Relaxed point defects in TiCr2 (Fd-3m)

Each is one defect in a periodic cell, named by the atoms that it adds and removes. Nearby atoms may have rearranged, and its site needn't be the most stable one. Unless it was free, the lattice is the bulk crystal's, which may come from another functional.

Ag in place of one Ti atom (AgCr32Ti15), relaxed in r2SCAN:
48
Lattice="-6.8229 6.8229 0 0 -6.8229 -6.8229 -6.8229 0 6.8229" pbc="T T T"
Cr -3.406 -5.111 -5.112
Cr -5.109 -3.408 -5.112
Ti -0.856 -4.254 -4.255
Ti -4.251 -0.858 -4.254
Cr -5.109 -5.111 -3.409
Cr -3.405 -3.407 -3.408
Cr -8.512 -1.692 -3.42
Cr -1.702 -1.705 -3.408
Cr -6.817 0.004 -3.397
Cr -5.112 1.708 -3.397
Ti -5.964 -2.556 -2.557
Ti -9.376 0.857 -2.557
Cr -8.512 -3.419 -1.693
Cr -1.702 -3.407 -1.706
Cr -10.24 -1.692 -1.693
Cr -3.404 -1.704 -1.706
Cr -5.109 0 -1.705
Cr -6.821 1.712 -1.705
Ti -4.251 -4.253 -0.859
Ti -7.673 -0.852 -0.853
Ti -0.856 -0.858 -0.859
Ti -4.257 2.564 -0.853
Cr -6.817 -3.396 0.002
Cr -5.109 -1.704 -0.001
Cr -10.216 0.003 0.002
Cr -3.406 0 -0.001
Cr -8.524 1.712 -0.001
Cr -1.713 1.708 0.003
Cr -6.821 3.415 -0.001
Cr -5.113 5.107 0.003
Ti -9.376 -2.556 0.856
Ag -12.788 0.856 0.855
Ti -5.965 0.856 0.855
Ti -9.376 4.267 0.855
Cr -5.112 -3.396 1.707
Cr -6.821 -1.704 1.711
Cr -8.525 0 1.711
Cr -1.713 0.004 1.707
Cr -10.216 1.708 1.707
Cr -6.816 5.107 1.707
Ti -4.257 -0.852 2.563
Ti -7.673 2.564 2.563
Cr -6.821 0 3.414
Cr -10.24 3.404 3.403
Ti -9.376 0.856 4.266
Ti -12.788 4.267 4.266
Cr -5.113 0.004 5.106
Cr -6.817 1.708 5.106
